Relaxed structures: amorphous SiO2/HfO2 with an oxide layer of 75% Nd and 25% W

Each slab has the added oxide between SiO2 below and HfO2 above. Learned potentials melted, quenched and relaxed it. DFT then relaxed only its middle, for up to 12 steps.

A slab (Hf24Nd6O111Si24W2), relaxed in r2SCAN:
167
Lattice="10.5 0 0 0 10.5 0 0 0 30" pbc="T T F"
O 2.996 5.014 5.158
O 5.246 6.572 5.499
O 5.366 3.873 5.559
Si 4.455 5.193 5.861
O 0.257 4.085 6.122
O 7.318 8.254 6.093
Si 1.819 4.564 6.226
O 7.016 1.911 6.298
O 10.146 8.079 6.447
Si 5.887 7.631 6.584
O 3.101 0.407 6.679
O 2.465 3.141 6.747
Si 5.922 2.995 6.819
O 4.772 8.794 6.836
O 1.563 6.036 6.889
Si 8.675 8.676 6.931
O 8.685 10.321 6.98
Si 8.118 1.306 7.332
Si 0.922 7.451 7.328
O 2.119 8.527 7.265
Si 3.167 1.871 7.427
O 9.255 2.443 7.443
Si 3.418 9.474 7.412
O 4.248 5.209 7.519
O 4.739 2.2 7.575
Si 10.026 3.853 7.576
O 6.521 4.073 7.91
O 9.201 5.213 7.976
O 6.17 6.789 7.957
Si 5.619 5.339 8.429
O 8.483 7.932 8.357
O 7.323 1.287 8.746
O 0.644 3.569 8.73
O 0.328 7.123 8.822
O 2.486 1.594 8.883
Si 9.276 6.598 8.875
O 3.622 9.763 9.015
Si 2.823 0.37 9.925
O 5.528 5.28 9.995
O 9.257 0.714 10.237
Si 7.704 1.244 10.277
Si 0.923 3.643 10.318
O 9.078 6.523 10.506
O 1.384 10.35 10.611
O 2.311 4.384 10.692
O 7.445 2.749 10.812
O 3.913 0.816 11.046
O 0.917 2.208 11.027
O 10.178 4.346 11.049
Si 0.14 0.82 11.111
O 6.68 0.277 11.181
Si 5.515 5.935 11.482
Si 10.033 5.834 11.679
O 3.916 6.245 11.693
O 6.335 7.262 11.706
O 1.103 6.386 11.809
Si 2.492 5.499 11.881
Si 5.226 0.718 11.987
Si 6.817 3.21 12.246
O 6.227 4.699 12.355
O 9.943 0.716 12.591
O 5.596 2.183 12.582
Nd 7.175 8.835 12.995
O 9.351 5.756 13.125
O 5.044 10.101 13.119
O 8.144 2.923 13.205
O 2.646 4.792 13.333
Si 8.949 1.525 13.622
O 9.496 8.527 13.859
O 7.888 0.513 14.255
O 10.009 2.18 14.678
O 3.415 6.982 14.692
O 6.003 8.101 14.721
Si 3.171 5.417 14.763
Nd 3.868 9.101 14.981
Nd 9.293 4.713 15.088
O 4.622 4.588 15.188
O 1.355 8.866 15.281
W 10.12 8.582 15.486
O 1.987 1.324 15.616
O 2.037 4.914 15.805
Si 0.422 1.428 15.877
O 7.376 3.331 15.913
O 7.413 5.798 15.985
O 10.107 6.863 16.117
O 10.094 0.038 16.205
O 8.288 8.87 16.323
W 6.021 4.434 16.5
Hf 6.631 7.717 16.534
Nd 7.659 0.641 16.667
O 5.472 9.541 16.878
O 0.143 2.594 16.979
O 5.054 2.87 17.037
Nd 2.655 3.139 16.954
O 5.236 6.185 17.052
O 6.455 4.434 18.407
O 1.359 4.186 18.649
Nd 0.046 6.268 18.619
O 9.073 0.908 18.724
O 6.457 0.983 18.681
O 9.168 4.295 18.745
O 6.515 7.879 18.657
O 1.296 8.297 18.666
O 1.176 0.946 18.835
O 3.922 1.008 18.824
O 3.955 4.414 18.907
O 4.003 7.958 18.902
O 9.183 8.19 18.851
Hf 5.185 9.714 19.016
Hf 10.481 2.681 19.112
Hf 5.141 6.226 19.148
Hf 5.211 2.658 19.158
Hf 0.031 9.761 19.252
Hf 7.81 0.953 20.345
Hf 7.944 4.481 20.315
Hf 7.871 7.927 20.314
Hf 2.541 8.004 20.326
Hf 2.559 0.967 20.39
Hf 2.528 4.464 20.381
O 6.684 6.119 20.441
O 1.505 6.228 20.375
O 6.674 9.685 20.435
O 6.716 2.778 20.483
O 1.41 2.71 20.648
O 9.178 6.199 20.741
O 1.394 9.733 20.749
O 3.968 2.675 20.81
O 9.213 2.655 20.785
O 3.958 6.199 20.824
O 3.948 9.755 20.751
O 9.191 9.791 20.835
O 2.802 0.974 22.475
O 8.053 0.975 22.464
O 2.804 4.453 22.474
O 8.054 4.452 22.466
O 2.816 7.963 22.47
O 8.067 7.963 22.461
O 0.083 0.965 22.671
O 5.331 0.965 22.67
O 0.084 4.458 22.671
O 5.332 4.458 22.67
O 0.094 7.961 22.661
O 5.342 7.962 22.658
Hf 9.48 6.209 22.948
Hf 9.48 9.712 22.946
Hf 4.215 2.712 22.961
Hf 9.467 2.711 22.954
Hf 4.228 6.211 22.952
Hf 4.227 9.712 22.954
Hf 6.817 7.961 24.046
Hf 1.557 0.962 24.062
Hf 6.81 0.963 24.053
Hf 1.559 4.458 24.061
Hf 6.81 4.458 24.054
Hf 1.565 7.96 24.055
O 2.853 2.714 24.443
O 8.104 2.713 24.433
O 2.861 6.21 24.425
O 8.112 6.21 24.416
O 2.861 9.714 24.426
O 8.112 9.714 24.415
O 0.409 2.711 24.484
O 5.662 2.713 24.483
O 0.42 6.214 24.478
O 5.672 6.216 24.474
O 0.419 9.708 24.477
O 5.673 9.709 24.476

A slab (Hf24Nd6O111Si24W2), relaxed in r2SCAN:
167
Lattice="10.5 0 0 0 10.5 0 0 0 30" pbc="T T F"
O 10.183 8.895 5.217
O 0.717 1.18 5.44
O 9.416 6.224 5.488
O 10.373 3.712 5.566
O 7.665 4.291 5.838
O 4.187 0.811 5.935
Si 0.645 10.102 5.912
O 5.076 3.48 5.98
Si 9.2 7.764 5.983
O 7.568 8.087 6.037
O 2.51 2.918 6.117
Si 9.216 4.729 6.142
O 2.205 9.547 6.068
Si 0.905 2.618 6.243
O 4.89 8.663 6.39
Si 3.995 2.358 6.509
O 5.842 6.102 6.547
Si 6.223 4.49 6.585
Si 3.746 9.859 6.608
Si 6.169 7.696 6.846
O 10.27 10.38 7.245
O 9.73 7.758 7.518
O 9.373 4.705 7.772
O 0.59 2.769 7.863
O 4.166 2.169 8.129
O 6.368 3.982 8.113
O 3.679 10.112 8.229
Si 9.988 9.17 8.259
O 6.127 0.39 8.41
O 8.274 1.772 8.402
O 6.428 7.874 8.469
Si 10.389 3.931 8.784
Si 4.596 0.791 8.891
O 0.977 9.071 8.879
O 8.571 9.499 8.936
Si 7.664 0.357 9.016
O 0.931 5.007 9.332
Si 6.312 4.429 9.657
Si 8.332 2.372 9.953
O 6.96 5.877 9.967
Si 6.34 7.371 9.975
O 9.699 3.217 10.072
O 4.8 4.434 10.22
O 2.061 7.083 10.37
Si 1.312 8.533 10.394
O 4.564 0.991 10.473
O 7.139 3.321 10.465
O 7.979 0.892 10.567
Si 1.43 5.621 10.726
O 4.874 7.297 10.707
O 7.115 8.432 10.919
O 2.215 9.608 11.196
O 10.432 8.336 11.253
O 2.471 4.567 11.354
Si 4.024 4.33 11.625
O 0.268 5.841 11.812
Si 4.778 1.358 12.034
O 4.34 2.906 12.312
Si 4.672 7.137 12.317
Si 10.108 7.192 12.414
O 8.505 6.968 12.508
Si 7.395 8.122 12.49
O 6.222 1.022 12.598
O 4.47 5.534 12.673
Si 2.795 9.586 12.718
O 3.76 0.41 12.868
O 3.542 8.131 12.868
O 6.043 7.463 13.123
O 7.81 9.444 13.296
O 10.431 2.015 13.595
O 7.575 3.652 13.733
Si 6.944 0.299 13.881
O 0.037 7.716 13.857
O 1.848 9.858 13.95
O 10.02 4.728 14.217
W 9.236 3.135 14.329
O 8.179 1.151 14.406
Nd 10.13 10.184 14.616
O 5.881 10.27 14.945
Nd 6.05 4.635 15.078
Nd 3.068 0.997 15.429
O 4.737 2.812 15.506
Nd 10.067 6.521 15.803
O 9.219 2.989 16.105
O 7.783 6.082 16.082
O 0.957 0.643 16.236
O 1.355 5.161 16.497
O 10.108 8.731 16.55
O 4.255 5.108 16.886
O 8.578 0.475 17.101
O 4.38 0.73 17.18
Nd 6.483 9.931 17.199
O 6.675 3.857 17.281
Hf 4.925 2.633 17.505
W 2.647 4.995 17.687
O 2.912 3.04 17.791
Hf 10.471 10.313 17.821
Hf 8.329 2.442 17.899
Hf 7.463 5.852 18.017
O 6.591 7.753 18.092
O 6.508 1.483 18.394
O 9.025 4.412 18.358
O 2.606 6.662 18.465
O 10.098 1.671 18.745
O 1.825 10.434 18.879
O 5.821 5.738 19.319
O 8.97 6.649 19.258
O 5.556 9.756 19.413
O 2.044 4.565 19.495
O 9.418 9.724 19.648
O 4.853 2.829 19.853
O 8.028 2.763 20.04
Hf 5.725 7.851 19.962
Nd 2.044 2.282 20.087
Hf 5.768 0.961 20.345
Hf 9.345 4.507 20.356
Hf 2.227 6.409 20.512
O 3.667 8.034 20.498
O 0.97 8.088 20.527
Hf 9.359 1.22 20.64
Hf 2.304 9.582 20.553
Hf 5.681 4.421 20.745
Hf 9.293 7.98 20.653
O 0.041 3 20.86
O 7.349 8.13 20.957
O 3.844 0.483 21.078
O 0.348 5.704 21.148
O 0.709 0.395 21.207
O 7.495 0.469 21.186
O 7.55 5.101 21.195
O 3.997 5.383 21.186
O 2.242 1.723 22.775
O 5.741 1.72 22.776
O 9.248 1.725 22.777
O 2.24 6.972 22.774
O 5.745 6.969 22.772
O 9.252 6.974 22.775
O 2.238 4.445 22.972
O 5.741 4.442 22.969
O 9.242 4.445 22.969
O 2.243 9.695 22.975
O 5.742 9.692 22.969
O 9.244 9.695 22.974
Hf 0.493 0.31 23.262
Hf 3.991 0.308 23.26
Hf 7.491 0.307 23.261
Hf 0.491 5.562 23.258
Hf 3.989 5.557 23.254
Hf 7.49 5.557 23.256
Hf 2.238 2.972 24.361
Hf 5.739 2.971 24.36
Hf 9.241 2.974 24.361
Hf 2.242 8.221 24.361
Hf 5.742 8.219 24.358
Hf 9.245 8.223 24.363
O 0.492 1.68 24.734
O 3.99 1.675 24.734
O 7.487 1.676 24.732
O 0.492 6.928 24.734
O 3.993 6.924 24.727
O 7.492 6.926 24.727
O 0.488 4.122 24.787
O 3.99 4.117 24.782
O 7.49 4.118 24.783
O 0.494 9.371 24.791
O 3.994 9.365 24.786
O 7.49 9.367 24.786

A slab (Hf24Nd6O111Si24W2), relaxed in r2SCAN:
167
Lattice="10.5 0 0 0 10.5 0 0 0 30" pbc="T T F"
O 1.71 0.561 5.38
O 2.025 3.406 5.508
O 8.828 3.955 5.819
O 2.77 6.049 5.77
O 9.518 6.581 5.76
O 4.935 7.755 5.883
O 2.35 8.626 5.888
O 10.242 9.147 5.854
Si 1.447 2 6.101
O 10.325 1.927 6.224
Si 1.227 9.735 6.223
O 7.623 1.511 6.329
Si 3.375 7.465 6.338
O 7.717 8.217 6.435
Si 2.111 4.739 6.484
Si 9.323 7.994 6.542
Si 8.882 2.516 6.596
Si 9.522 5.212 6.603
Si 6.15 8.318 6.854
O 5.924 9.937 6.947
O 0.576 4.932 6.982
Si 6.875 0.625 7.495
O 2.175 1.933 7.558
O 3.033 4.495 7.779
O 1.116 10.161 7.813
O 8.635 5.38 7.97
O 3.365 7.484 7.964
O 9.944 7.774 8.048
O 8.842 2.826 8.194
O 5.944 7.46 8.234
O 8.086 10.448 8.34
O 5.98 1.523 8.487
Si 1.67 0.915 8.711
Si 8.258 4.146 8.945
Si 4.543 7.228 9.053
O 6.67 3.954 9.169
Si 3.285 4.534 9.359
O 0.158 1.23 9.474
Si 5.671 2.722 9.528
Si 9.171 0.352 9.588
O 4.142 3.187 9.621
O 2.77 0.338 9.737
O 4.273 5.794 9.736
Nd 0.351 6.778 9.792
O 1.838 4.578 10.044
O 1.842 8.325 10.084
O 4.401 8.513 10.071
O 9.156 4.425 10.23
Si 3.013 9.32 10.509
O 9.505 9.501 10.453
O 8.382 1.304 10.7
O 5.934 2.17 11.024
Nd 0.298 3.366 11.358
Si 7.073 1.288 11.688
O 6.532 10.304 12.026
O 0.509 5.494 12.121
O 0.282 7.991 12.141
Si 9.835 9.318 12.063
O 3.081 9.716 12.072
O 0.03 0.086 12.728
O 8.474 8.806 12.809
O 9.086 3.966 12.934
O 3.784 4.389 12.954
O 7.406 1.958 13.133
O 1.867 2.428 13.06
Si 0.701 6.719 13.089
Si 7.009 9.315 13.216
O 2.324 6.766 13.474
O 5.965 8.104 13.502
Nd 2.067 0.131 13.736
Si 3.052 3.179 13.83
Si 3.28 5.583 13.976
W 8.158 3.277 14.218
O 10.4 6.892 14.47
O 3.953 2.055 14.576
O 7.097 10.119 14.611
O 7.143 4.579 14.842
O 4.543 6.232 14.761
O 2.498 4.407 14.911
Si 5.227 7.729 14.898
O 9.609 2.848 15.274
O 4.256 8.816 15.569
O 1.038 9.464 15.71
O 7.247 2.067 15.8
Si 7.194 0.44 15.972
O 6.263 7.507 16.169
Hf 0.188 7.593 16.28
O 2.266 1.482 16.561
Hf 4.238 1.775 16.649
O 8.609 0.116 16.712
O 1.776 6.72 16.689
O 5.779 0.226 16.787
O 4.362 3.693 16.976
Nd 6.113 5.244 16.968
Hf 9.041 2.362 17.149
O 9.306 6.32 17.115
Nd 2.088 4.64 17.364
Hf 1.488 10.324 17.378
Hf 5.205 8.732 17.512
O 8.014 4.051 17.6
O 10.432 3.759 17.919
O 3.388 9.808 17.919
O 10.492 1.055 18.232
O 4.441 6.899 18.187
O 0.156 8.84 18.227
O 7.723 1.508 18.56
O 7.249 8.957 18.556
O 4.064 1.593 18.704
W 9.155 5.324 18.687
O 7.424 6.139 18.788
Hf 8.881 10.229 18.896
O 0.399 5.966 19.006
O 2.511 3.821 19.533
O 5.087 8.922 19.779
O 5.803 3.738 19.859
Hf 3.765 10.425 19.914
Nd 0.505 2.634 20.004
O 8.895 3.838 20.018
Hf 3.886 7.26 20.119
Hf 7.377 7.638 20.144
Hf 0.517 7.725 20.123
O 2.335 8.86 20.109
Hf 7.356 2.525 20.214
Hf 4.088 2.896 20.238
O 9.174 8.841 20.338
O 9.095 6.396 20.521
O 9.034 1.082 20.634
O 2.344 1.196 20.668
O 5.488 1.158 20.716
O 2.146 6.422 20.71
O 5.668 6.534 20.744
O 0.384 2.382 22.301
O 3.89 2.379 22.307
O 7.39 2.386 22.312
O 0.389 7.628 22.297
O 3.899 7.627 22.302
O 7.405 7.634 22.306
O 0.394 5.1 22.499
O 3.895 5.1 22.503
O 7.394 5.106 22.509
O 0.392 10.355 22.491
O 3.897 10.352 22.494
O 7.395 10.356 22.502
Hf 2.143 0.967 22.78
Hf 5.645 0.97 22.793
Hf 9.143 0.974 22.786
Hf 2.144 6.213 22.784
Hf 5.645 6.218 22.791
Hf 9.147 6.221 22.788
Hf 0.39 3.63 23.89
Hf 3.891 3.629 23.895
Hf 7.392 3.636 23.899
Hf 0.395 8.882 23.881
Hf 3.896 8.881 23.885
Hf 7.4 8.883 23.891
O 2.135 2.333 24.256
O 5.638 2.336 24.268
O 9.143 2.34 24.264
O 2.142 4.777 24.318
O 5.639 4.779 24.323
O 9.144 4.784 24.319
O 2.144 7.585 24.25
O 5.65 7.586 24.261
O 9.155 7.59 24.263
O 2.146 10.027 24.305
O 5.645 10.027 24.315
O 9.148 10.034 24.313

A slab (Hf24Nd6O111Si24W2), relaxed in r2SCAN:
167
Lattice="10.5 0 0 0 10.5 0 0 0 30" pbc="T T F"
O 8.546 9.016 5.283
O 9.991 1.163 5.48
O 8.214 6.169 5.513
O 1.482 3.083 5.908
O 9.409 3.753 5.926
Si 7.879 7.685 6.047
Si 9.007 10.452 6.035
O 6.736 4.058 6.109
O 2.165 5.665 6.192
O 6.249 7.796 6.202
O 7.59 0.715 6.251
Si 10.462 2.546 6.269
Si 8.198 4.75 6.356
O 4.088 3.887 6.529
O 3.49 7.952 6.495
Si 2.477 4.132 6.676
O 5.176 10.099 6.718
Si 4.969 8.501 6.94
Si 2.273 7.023 7.09
O 0.841 7.789 7.139
Si 5.566 3.624 7.157
Si 6.334 0.602 7.27
O 9.816 9.944 7.36
O 5.664 2.043 7.47
O 8.616 7.689 7.484
O 10.492 2.224 7.852
Si 10.016 8.405 7.861
O 8.33 4.993 7.972
O 2.137 4.033 8.261
O 4.992 8.235 8.529
O 6.987 0.029 8.635
O 5.89 4.426 8.556
O 2.608 6.528 8.615
Si 7.31 4.896 9.237
Si 0.186 1.633 9.342
O 10.246 8.349 9.435
Si 2.376 5.163 9.487
O 9.602 0.478 9.64
O 1.639 0.977 9.648
O 7.791 3.565 9.996
Si 4.549 8.704 10.034
O 7.091 6.233 10.078
O 3.037 9.262 10.19
Si 7.056 10.296 10.23
O 3.625 4.569 10.369
Si 9.809 9.564 10.408
O 10.31 2.748 10.488
O 1.258 5.62 10.594
O 5.576 9.809 10.615
O 8.235 9.283 10.785
Si 2.059 10.421 10.867
O 7.308 1.146 11.031
O 4.9 7.444 11.009
Si 9.003 3.505 11.053
O 9.373 5.029 11.29
Si 6.243 6.631 11.389
O 0.603 9.767 11.365
O 5.454 2.886 11.517
Si 4.449 4.153 11.703
Si 0.234 5.69 11.886
O 2.753 0.674 12.067
Si 6.793 2.192 12.106
O 5.57 5.319 12.1
O 8.197 3.031 12.415
O 10.016 7.101 12.424
O 7.207 7.211 12.533
O 3.592 4.033 13.041
O 0.761 4.845 13.135
Si 8.654 7.198 13.38
O 6.474 1.471 13.511
Nd 2.403 2.105 13.741
O 0.178 1.923 13.966
O 8.618 8.527 14.296
O 0.913 9.196 14.282
O 8.544 5.946 14.431
Nd 4.95 5.747 14.481
O 3.126 7.343 14.452
Nd 9.915 3.95 14.727
Nd 9.567 0.165 14.94
O 4.308 1.419 15.243
O 5.534 3.611 15.195
W 1.719 8.015 15.317
W 6.136 1.648 15.359
O 8.013 2.394 15.599
O 6.742 0.001 15.822
O 2.119 2.901 16.08
O 0.651 6.702 16.061
O 3.711 5.368 16.399
O 5.96 6.601 16.479
Nd 8.328 7.464 16.489
Hf 4.028 3.263 16.685
O 2.298 9 16.662
O 10.33 1.51 16.81
O 9.92 9.266 16.762
O 10.13 4.188 17.13
O 5.811 2.019 17.238
Hf 8.761 2.541 17.53
Si 4.87 5.915 17.5
Hf 1.29 2.459 17.94
O 5.251 4.394 17.958
Hf 0.59 5.798 18.176
Nd 5.952 10.076 18.22
Hf 0.696 9.328 18.256
O 3.419 2.284 18.393
O 9.521 7.107 18.441
O 7.247 8.26 18.416
O 2.039 4.393 18.465
O 1.624 0.556 18.64
O 7.788 1.06 18.563
O 7.747 3.953 18.585
O 4.338 6.726 18.773
O 1.598 7.585 18.788
O 4.016 9.447 19.149
Hf 6.044 2.831 19.24
O 9.943 2.357 19.354
O 9.841 9.581 19.745
O 5.231 1.095 19.862
O 10.428 5.141 19.903
Hf 8.393 7.946 19.98
Hf 3.253 0.705 20.061
Hf 3.159 7.835 20.079
Hf 3.13 4.229 20.236
Hf 8.81 0.781 20.278
Hf 8.732 4.381 20.305
O 5.01 3.924 20.393
O 2.237 2.499 20.721
O 7.726 6.1 20.655
O 7.472 9.683 20.694
O 7.573 2.557 20.756
O 2.447 6.035 20.776
O 2.172 9.535 20.771
O 3.442 0.811 22.37
O 8.694 0.813 22.379
O 3.441 4.315 22.372
O 8.691 4.316 22.379
O 3.443 7.813 22.37
O 8.694 7.812 22.377
O 0.915 0.818 22.57
O 6.167 0.82 22.569
O 0.913 4.317 22.567
O 6.166 4.319 22.57
O 0.916 7.817 22.569
O 6.167 7.819 22.572
Hf 2.029 2.568 22.854
Hf 7.281 2.569 22.861
Hf 2.03 6.067 22.855
Hf 7.282 6.068 22.863
Hf 2.031 9.567 22.855
Hf 7.282 9.569 22.863
Hf 4.694 0.816 23.955
Hf 9.947 0.817 23.962
Hf 4.694 4.317 23.956
Hf 9.947 4.317 23.961
Hf 4.694 7.817 23.957
Hf 9.946 7.817 23.961
O 3.399 2.566 24.325
O 8.651 2.569 24.334
O 3.401 6.069 24.326
O 8.652 6.069 24.337
O 3.401 9.565 24.328
O 8.653 9.565 24.336
O 0.592 2.568 24.383
O 5.84 2.568 24.383
O 0.594 6.066 24.381
O 5.841 6.067 24.384
O 0.593 9.568 24.382
O 5.841 9.57 24.383

A slab (Hf24Nd6O111Si24W2), relaxed in r2SCAN:
167
Lattice="10.5 0 0 0 10.5 0 0 0 30" pbc="T T F"
O 1.194 2.421 5.356
O 9.444 0.815 5.715
O 1.853 4.984 5.738
O 3.773 2.955 5.781
O 1.628 7.661 5.833
O 5.391 8.342 5.99
O 7.312 9.922 6.014
O 5.031 0.62 6.13
Si 2.246 3.444 6.073
O 3.962 6.274 6.06
O 1.341 10.381 6.134
Si 0.433 1.247 6.177
O 9.752 8.802 6.304
Si 2.404 6.354 6.428
O 6.418 5.698 6.561
Si 0.856 8.887 6.572
Si 5.823 9.786 6.603
Si 8.786 10.09 6.567
Si 4.861 2.137 6.688
O 6.269 3.005 6.7
Si 5.295 6.881 6.703
Si 6.443 4.4 7.553
O 0.125 1.775 7.681
O 2.088 3.343 7.672
O 2.34 6.485 8.057
O 4.353 1.982 8.239
O 1.108 8.76 8.169
O 5.719 9.681 8.232
O 8.699 10.322 8.182
O 5.27 7.155 8.305
O 5.158 4.375 8.548
O 7.704 4.504 8.584
Si 0.986 2.712 8.661
Si 1.553 7.498 9.071
Si 5.941 8.342 9.161
Si 4.947 2.97 9.318
O 0.121 3.906 9.308
O 0.204 6.653 9.43
O 7.551 8.25 9.354
O 6.43 2.449 9.632
Si 8.439 9.594 9.612
O 1.712 2.051 10.015
Si 7.509 3.627 9.987
Si 0.278 5.24 10.263
O 2.438 7.875 10.34
O 7.593 0.145 10.518
O 9.707 9.159 10.543
O 8.645 2.702 10.638
O 4.084 3.009 10.635
O 5.316 8.298 10.655
O 1.866 5.377 10.833
O 6.727 4.472 11.128
Si 2.742 2.379 11.225
O 9.698 5.303 11.423
Si 8.178 1.357 11.459
Si 2.297 6.784 11.537
O 1.339 9.832 11.88
O 9.609 0.833 11.974
Si 10.218 9.847 11.951
O 3.247 1.022 12.065
Si 5.218 7.682 12.145
O 3.736 6.959 12.323
O 2.396 3.387 12.446
O 6.235 6.457 12.511
Si 6.298 4.825 12.63
O 7.133 1.645 12.651
O 1.228 7.121 12.676
Si 2.13 0.174 13.001
O 4.914 4.129 13.165
Nd 9.458 6.72 13.173
O 5.448 8.867 13.22
O 9.787 9.073 13.282
O 1.044 1.171 13.627
Nd 5.238 0.78 13.656
Si 3.389 3.833 13.704
O 7.5 4.425 13.686
O 2.96 9.879 14.131
O 7.638 7.99 14.275
O 2.596 4.991 14.44
Nd 2.494 7.418 14.594
O 3.308 2.484 14.661
O 9.993 3.879 14.652
W 8.034 2.972 14.909
O 9.058 1.535 15.002
Hf 1.109 2.553 15.052
O 4.861 7.034 15.078
O 6.407 2.284 15.196
W 6.152 8.225 15.23
O 0.093 7.168 15.273
Nd 9.955 9.79 15.662
O 5.466 9.902 15.665
O 1.131 0.94 16.237
Nd 10.085 5.33 16.447
O 8.053 3.839 16.531
O 1.363 3.754 16.74
O 6.973 7.587 16.735
O 2.446 8.333 16.701
O 8.049 10.175 16.742
Nd 3.133 0.14 16.92
O 5.048 1.411 17.931
Hf 6.854 0.322 18.068
O 0.046 8.918 18.111
O 8.525 5.738 18.277
O 0.803 5.876 18.403
O 10.226 2.446 18.488
O 5.876 5.622 18.461
Hf 1.727 7.814 18.456
O 5.864 9.055 18.544
Hf 7.29 4.085 18.627
O 7.483 2.136 18.715
Hf 1.5 3.354 18.678
Hf 7.005 7.304 18.701
O 2.624 1.729 18.932
O 2.842 9.544 19.021
O 3.357 4.091 19.358
O 3.371 7.127 19.528
O 8.236 10.499 19.61
Hf 4.409 2.142 19.688
Hf 9.87 5.748 19.919
Hf 9.777 9.234 19.922
Hf 9.193 1.915 19.983
Hf 4.497 5.554 19.957
O 8.521 7.565 19.959
Hf 4.46 9.017 19.977
O 8.543 4.024 20.139
O 5.759 3.786 20.272
O 5.305 0.403 20.393
O 0.622 4.107 20.415
O 5.753 7.345 20.433
O 0.561 7.516 20.41
O 0.185 0.467 20.465
O 4.494 2.17 22.055
O 9.744 2.171 22.054
O 4.493 5.673 22.054
O 9.743 5.673 22.053
O 4.493 9.171 22.053
O 9.743 9.174 22.052
O 1.772 2.164 22.25
O 1.771 5.663 22.249
O 1.771 9.164 22.25
O 7.021 9.164 22.249
O 7.021 2.166 22.251
O 7.022 5.663 22.252
Hf 0.658 0.414 22.538
Hf 5.908 0.414 22.537
Hf 0.659 3.914 22.538
Hf 5.909 3.916 22.539
Hf 0.659 7.415 22.536
Hf 5.909 7.414 22.538
Hf 3.244 2.163 23.64
Hf 8.495 2.165 23.64
Hf 3.244 5.664 23.639
Hf 8.495 5.664 23.638
Hf 3.245 9.163 23.638
Hf 8.495 9.164 23.638
O 4.54 0.416 24.01
O 9.79 0.419 24.012
O 4.539 3.918 24.011
O 9.79 3.92 24.008
O 4.54 7.419 24.011
O 9.79 7.419 24.009
O 2.099 0.413 24.064
O 7.349 0.414 24.062
O 2.099 3.913 24.064
O 7.349 3.914 24.067
O 2.099 7.413 24.062
O 7.35 7.414 24.063
